Relaxed structures from a DFT study of an adlayer of N(CH3)2 on N/Ti-terminated TiN(100)

They can include metastable forms and reference structures, such as a clean host or a free molecule. Learned potentials proposed many of the starting structures, and made any amorphous part.

A slab (C16H48N56Ti48), relaxed in rev-vdW-DF2 with the first 48 atoms held:
168
Lattice="10.7848 0 0 -4.148 9.9552 0 0 0 25" pbc="T T F"
N 0.01 0 6
Ti 2.084 0.415 6
N 4.158 0.83 6
Ti 6.232 1.244 6
N 8.306 1.659 6
Ti -0.405 2.074 6
N 1.669 2.489 6
Ti 3.743 2.904 6
N 5.817 3.318 6
Ti 7.891 3.733 6
N -0.82 4.148 6
Ti 1.254 4.563 6
N 3.328 4.978 6
Ti 5.402 5.392 6
N 7.476 5.807 6
Ti -1.234 6.222 6
N 0.84 6.637 6
Ti 2.914 7.052 6
N 4.988 7.466 6
Ti 7.062 7.881 6
N -1.649 8.296 6
Ti 0.425 8.711 6
N 2.499 9.126 6
Ti 4.573 9.54 6
Ti 0.01 0 8.115
N 2.084 0.415 8.115
Ti 4.158 0.83 8.115
N 6.232 1.244 8.115
Ti 8.306 1.659 8.115
N -0.405 2.074 8.115
Ti 1.669 2.489 8.115
N 3.743 2.904 8.115
Ti 5.817 3.318 8.115
N 7.891 3.733 8.115
Ti -0.82 4.148 8.115
N 1.254 4.563 8.115
Ti 3.328 4.978 8.115
N 5.402 5.392 8.115
Ti 7.476 5.807 8.115
N -1.234 6.222 8.115
Ti 0.84 6.637 8.115
N 2.914 7.052 8.115
Ti 4.988 7.466 8.115
N 7.062 7.881 8.115
Ti -1.649 8.296 8.115
N 0.425 8.711 8.115
Ti 2.499 9.126 8.115
N 4.573 9.54 8.115
N 10.782 0.004 10.236
Ti 2.091 0.333 10.197
N 4.169 0.83 10.219
Ti 6.29 1.241 10.233
Ti -0.469 2.094 10.21
N 1.669 2.478 10.211
Ti 3.793 2.952 10.198
Ti 7.883 3.725 10.233
Ti 1.253 4.587 10.201
Ti -1.238 6.259 10.223
N 0.848 6.642 10.236
N -1.651 8.289 10.17
Ti 0.4 8.682 10.241
Ti 4.549 9.503 10.248
N 8.306 1.655 10.272
N 5.825 3.327 10.269
N -0.821 4.148 10.257
N 3.327 4.983 10.292
Ti 5.37 5.415 10.255
N 7.474 5.809 10.255
Ti 2.946 7.05 10.267
N 4.997 7.465 10.288
Ti 7.083 7.89 10.252
N 2.489 9.116 10.285
N 2.086 0.424 12.248
Ti 4.174 0.792 12.179
Ti 1.664 2.473 12.164
N 1.235 4.522 12.238
Ti 7.545 5.852 12.23
N -1.244 6.194 12.248
Ti -4.142 9.948 12.216
N 6.251 1.241 12.308
N -0.39 2.077 12.304
N 3.757 2.873 12.279
N 7.903 3.775 12.305
N 5.403 5.424 12.346
Ti 0.774 6.666 12.26
N 0.333 8.715 12.333
N 4.569 9.5 12.306
N 2.904 7.039 12.406
N 7.121 7.939 12.397
Ti 8.328 1.717 12.539
Ti 5.778 3.319 12.533
Ti -0.782 4.193 12.576
Ti 3.244 4.868 12.613
Ti 2.502 9.101 12.56
Ti 5.032 7.433 12.732
Ti -1.791 8.676 13.387
H 1.405 5.7 14.037
H 3.183 1.72 14.102
H -0.067 6.868 14.118
H 5.099 1.064 14.21
H 1.461 2.19 14.205
H 4.78 9.73 14.42
N 8.703 1.836 14.495
N 5.813 3.445 14.521
H 7.819 4.07 14.528
N -0.454 4.816 14.532
H 6.601 5.381 14.504
H 4.671 5.633 14.481
C 0.433 5.949 14.508
N 2.065 9.27 14.501
H 6.545 9.395 14.476
C 2.256 1.533 14.649
N 2.89 4.543 14.556
H -2.217 5.951 14.563
H 7.375 7.304 14.597
H -0.036 9.553 14.606
H -0.111 1.105 14.698
H -0.235 2.83 14.72
C 5.068 0.12 14.789
N 1.884 0.17 14.803
N 5.335 7.717 14.765
C 6.84 4.378 14.906
C 5.551 9.133 14.898
C -0.743 1.921 15.037
C 3.739 5.585 15.048
H 3.236 6.554 15.02
C -2.51 6.873 15.08
N -1.409 7.803 15.131
H 6.805 1.423 15.225
H 4.157 2.543 15.445
H 1.244 3.581 15.472
H 0.734 6.273 15.506
C 7.8 1.612 15.597
H 2.401 1.973 15.636
H 3.503 8.222 15.564
C 5.086 3.034 15.701
C 2.124 4.158 15.719
C 2.5 8.61 15.709
H 5.032 0.436 15.847
H 9.009 3.913 15.93
C -0.907 4.564 15.906
H 6.912 4.482 16.003
H 1.839 7.776 16.007
H 5.597 9.448 15.95
H -0.764 1.903 16.138
H 4.004 5.385 16.092
H 7.942 6.594 16.09
C 5.519 7.19 16.128
C 1.527 0.019 16.214
H 8.127 0.754 16.209
H 5.782 6.136 16.172
H 5.67 2.355 16.348
H 7.771 2.476 16.29
H 4.855 3.893 16.348
H 1.8 5.048 16.287
H 2.749 3.598 16.441
H -1.177 5.49 16.423
C -0.816 7.931 16.444
H -3.015 8.983 16.438
H 0.754 0.748 16.501
H -0.137 4.088 16.537
H 6.32 7.739 16.643
H -0.291 8.881 16.569
H 2.507 9.312 16.566
H -0.072 7.146 16.668
H 4.615 7.34 16.752
H 2.381 0.215 16.885
H -1.569 7.852 17.251

A slab (C16H48N56Ti48), relaxed in rev-vdW-DF2 with the first 48 atoms held:
168
Lattice="10.7848 0 0 -4.148 9.9552 0 0 0 25" pbc="T T F"
N 0.01 0 6
Ti 2.084 0.415 6
N 4.158 0.83 6
Ti 6.232 1.244 6
N 8.306 1.659 6
Ti -0.405 2.074 6
N 1.669 2.489 6
Ti 3.743 2.904 6
N 5.817 3.318 6
Ti 7.891 3.733 6
N -0.82 4.148 6
Ti 1.254 4.563 6
N 3.328 4.978 6
Ti 5.402 5.392 6
N 7.476 5.807 6
Ti -1.234 6.222 6
N 0.84 6.637 6
Ti 2.914 7.052 6
N 4.988 7.466 6
Ti 7.062 7.881 6
N -1.649 8.296 6
Ti 0.425 8.711 6
N 2.499 9.126 6
Ti 4.573 9.54 6
Ti 0.01 0 8.115
N 2.084 0.415 8.115
Ti 4.158 0.83 8.115
N 6.232 1.244 8.115
Ti 8.306 1.659 8.115
N -0.405 2.074 8.115
Ti 1.669 2.489 8.115
N 3.743 2.904 8.115
Ti 5.817 3.318 8.115
N 7.891 3.733 8.115
Ti -0.82 4.148 8.115
N 1.254 4.563 8.115
Ti 3.328 4.978 8.115
N 5.402 5.392 8.115
Ti 7.476 5.807 8.115
N -1.234 6.222 8.115
Ti 0.84 6.637 8.115
N 2.914 7.052 8.115
Ti 4.988 7.466 8.115
N 7.062 7.881 8.115
Ti -1.649 8.296 8.115
N 0.425 8.711 8.115
Ti 2.499 9.126 8.115
N 4.573 9.54 8.115
N 0.01 0.001 10.203
Ti 2.146 0.375 10.186
Ti -0.451 2.115 10.191
N 1.667 2.493 10.199
Ti 3.794 2.856 10.192
Ti 1.205 4.601 10.206
N 3.325 4.976 10.214
Ti 5.446 5.351 10.189
Ti 2.869 7.084 10.201
N 4.984 7.469 10.208
Ti 7.109 7.833 10.185
Ti 4.522 9.571 10.203
N 4.172 0.818 10.267
Ti 6.22 1.248 10.268
N 8.293 1.676 10.273
N 5.828 3.302 10.291
Ti 7.889 3.751 10.269
N -0.833 4.164 10.288
N 7.487 5.792 10.288
Ti -1.236 6.223 10.272
N 0.828 6.656 10.283
N -1.636 8.28 10.287
Ti 0.429 8.733 10.28
N 2.487 9.14 10.29
Ti 1.663 2.493 12.139
Ti 0.019 0.013 12.155
N 2.089 0.415 12.228
N 3.711 2.868 12.242
Ti 3.341 4.98 12.18
N 5.385 5.382 12.219
Ti 4.99 7.487 12.169
N 7.04 7.874 12.203
N -0.354 2.074 12.293
N 1.277 4.55 12.315
N 2.958 7.046 12.295
N 4.604 9.529 12.303
N 6.2 1.261 12.409
N 7.863 3.769 12.411
N -1.257 6.239 12.406
N 0.397 8.761 12.416
Ti 8.422 1.698 12.495
Ti 0.955 6.676 12.533
Ti 5.718 3.229 12.611
Ti -0.728 4.201 12.626
Ti 7.342 5.734 12.649
Ti -1.745 8.233 12.571
Ti 2.584 9.179 12.599
Ti 4.01 0.789 12.787
H 1.318 0.571 14.111
H 2.384 2.798 14.066
H 3.147 4.305 14.12
H 4.539 5.437 14.113
H 6.271 7.966 14.083
H 6.486 9.505 14.155
H 4.777 7.007 14.262
N 8.708 1.733 14.404
N 1.244 6.726 14.45
N -2.394 8.533 14.498
N 5.088 3.491 14.559
N -0.515 4.243 14.592
C 4.142 4.544 14.585
N 6.665 6.005 14.616
C 5.825 7.157 14.642
N 2.821 9.208 14.559
C -3.26 9.649 14.578
H 6.673 1.478 14.674
H 8.255 4.644 14.732
H -0.787 6.436 14.698
H 0.793 9.537 14.705
N 3.375 1.047 14.756
H -0.065 1.815 14.765
H 7.23 3.124 14.846
H 3.264 6.758 14.866
H -0.281 8.098 14.851
H 4.862 9.24 14.916
C 2.503 2.168 14.954
H 1.524 4.271 14.968
C 7.491 2.083 15.053
C 0.007 7.07 15.081
C 9.799 1.631 15.309
H 1.52 1.868 15.32
C 1.662 9.458 15.349
C -1.676 4.5 15.382
C 2.321 6.595 15.376
C 0.586 4.213 15.505
C 3.928 9.177 15.463
H 3.863 4.814 15.607
H -3.493 9.897 15.618
H 2.863 2.857 15.732
H -2.34 6.801 15.669
H 5.647 7.511 15.664
H 9.844 0.661 15.816
H 5.122 1.83 15.836
C -2.417 7.869 15.791
H 5.92 0.42 15.945
C 5.169 2.907 15.893
H 2.343 5.621 15.877
H -1.539 5.385 16.022
C 6.566 5.47 15.974
C 3.327 0.444 16.091
H 7.562 1.943 16.145
H 9.732 2.344 16.139
H 8.874 3.704 16.104
H 7.028 4.5 16.1
H 3.927 8.272 16.097
H 1.462 8.686 16.106
H 8.019 0.056 16.182
H 0.577 3.319 16.151
H 0.523 5.055 16.212
H 0.057 6.956 16.177
H 2.253 7.303 16.211
H -0.37 9.417 16.162
H 5.52 5.382 16.299
H -3.361 8.074 16.317
H 2.286 0.352 16.441
H 4.341 3.247 16.532
H 6.065 3.167 16.462
H -1.627 8.191 16.482
H 7.036 6.144 16.714
H 3.812 1.09 16.849

A slab (C16H48N56Ti48), relaxed in rev-vdW-DF2 with the first 48 atoms held:
168
Lattice="10.7848 0 0 -4.148 9.9552 0 0 0 25" pbc="T T F"
N 0.01 0 6
Ti 2.084 0.415 6
N 4.158 0.83 6
Ti 6.232 1.244 6
N 8.306 1.659 6
Ti -0.405 2.074 6
N 1.669 2.489 6
Ti 3.743 2.904 6
N 5.817 3.318 6
Ti 7.891 3.733 6
N -0.82 4.148 6
Ti 1.254 4.563 6
N 3.328 4.978 6
Ti 5.402 5.392 6
N 7.476 5.807 6
Ti -1.234 6.222 6
N 0.84 6.637 6
Ti 2.914 7.052 6
N 4.988 7.466 6
Ti 7.062 7.881 6
N -1.649 8.296 6
Ti 0.425 8.711 6
N 2.499 9.126 6
Ti 4.573 9.54 6
Ti 0.01 0 8.115
N 2.084 0.415 8.115
Ti 4.158 0.83 8.115
N 6.232 1.244 8.115
Ti 8.306 1.659 8.115
N -0.405 2.074 8.115
Ti 1.669 2.489 8.115
N 3.743 2.904 8.115
Ti 5.817 3.318 8.115
N 7.891 3.733 8.115
Ti -0.82 4.148 8.115
N 1.254 4.563 8.115
Ti 3.328 4.978 8.115
N 5.402 5.392 8.115
Ti 7.476 5.807 8.115
N -1.234 6.222 8.115
Ti 0.84 6.637 8.115
N 2.914 7.052 8.115
Ti 4.988 7.466 8.115
N 7.062 7.881 8.115
Ti -1.649 8.296 8.115
N 0.425 8.711 8.115
Ti 2.499 9.126 8.115
N 4.573 9.54 8.115
N 0 0.006 10.244
Ti 2.091 0.33 10.199
N 4.167 0.828 10.224
Ti 6.289 1.238 10.231
Ti -0.473 2.09 10.209
N 1.669 2.478 10.225
Ti 3.792 2.943 10.2
Ti 7.883 3.724 10.229
Ti 1.249 4.59 10.198
Ti 5.371 5.418 10.25
Ti -1.24 6.262 10.221
N 0.848 6.642 10.232
N -1.652 8.29 10.172
Ti 0.397 8.682 10.239
N 8.306 1.655 10.271
N 5.823 3.326 10.265
N -0.823 4.15 10.256
N 3.327 4.981 10.286
N 7.473 5.81 10.252
Ti 2.949 7.054 10.262
N 4.998 7.467 10.284
Ti 7.081 7.894 10.253
N 2.49 9.117 10.284
Ti 4.555 9.505 10.251
Ti 0.021 0 12.234
Ti 4.162 0.789 12.189
Ti 1.657 2.474 12.164
N 1.233 4.518 12.231
Ti 7.539 5.85 12.226
N -1.247 6.206 12.248
N 2.091 0.421 12.279
N 6.251 1.239 12.302
N -0.39 2.084 12.303
N 3.753 2.854 12.293
N 7.904 3.778 12.298
N 5.402 5.43 12.34
Ti 0.778 6.665 12.255
N 0.331 8.708 12.323
N 4.572 9.506 12.303
N 2.908 7.043 12.401
N 7.124 7.939 12.401
Ti 8.332 1.716 12.541
Ti 5.79 3.31 12.504
Ti 2.502 9.103 12.538
Ti -0.787 4.201 12.563
Ti 3.262 4.881 12.555
Ti 5.035 7.431 12.741
Ti -1.798 8.629 13.376
H 1.426 5.689 14.011
H 2.577 1.857 14.093
H -0.029 6.88 14.108
H 5.033 1.059 14.193
N 8.698 1.845 14.494
N 5.865 3.462 14.476
H 7.858 4.099 14.525
N 2.928 4.569 14.484
N -0.452 4.838 14.518
H 6.627 5.4 14.478
H 4.714 5.624 14.535
C 0.459 5.951 14.489
N 2.039 9.273 14.479
H 6.317 9.499 14.457
H 4.54 9.656 14.464
H -2.227 5.947 14.555
H 7.402 7.336 14.614
H -0.065 9.521 14.585
H -0.105 1.129 14.674
H -0.242 2.846 14.678
N 1.717 0.031 14.845
C 5.031 0.107 14.765
N 5.315 7.705 14.766
C 6.868 4.398 14.886
C 5.379 9.136 14.912
C 2.217 1.353 15.004
C -0.742 1.941 15.019
H 3.266 6.539 15.044
C 3.763 5.566 15.062
C -2.487 6.871 15.082
N -1.352 7.756 15.126
H 6.813 1.386 15.228
H 1.217 3.634 15.227
H 4.121 2.671 15.252
H 1.474 1.972 15.5
H 0.77 6.267 15.487
H 3.45 8.184 15.541
C 7.794 1.642 15.6
C 5.076 3.036 15.601
C 2.118 4.113 15.581
H 3.083 1.346 15.693
C 2.465 8.609 15.688
H 5 0.418 15.823
H 9.031 3.949 15.948
C -0.872 4.583 15.902
H 6.917 4.504 15.984
H 1.784 7.799 15.999
H 5.424 9.435 15.967
H -0.748 1.939 16.12
H 3.968 5.322 16.111
H 7.96 6.59 16.091
C 5.48 7.173 16.128
H 5.56 2.255 16.213
H 7.718 2.535 16.25
H 1.822 4.961 16.224
H 5.792 6.132 16.169
C -2.844 9.696 16.22
H 8.148 0.829 16.258
H 2.681 3.446 16.257
H 4.896 3.861 16.306
H -1.105 5.512 16.432
C -0.779 7.925 16.441
H -3.175 8.674 16.361
H 0.483 0.411 16.516
H -0.092 4.084 16.503
H 2.508 9.318 16.539
H -0.351 8.921 16.589
H 0.043 7.216 16.654
H 4.551 7.269 16.724
H 6.229 7.751 16.682
H -2.036 9.904 16.943
H -1.52 7.757 17.243
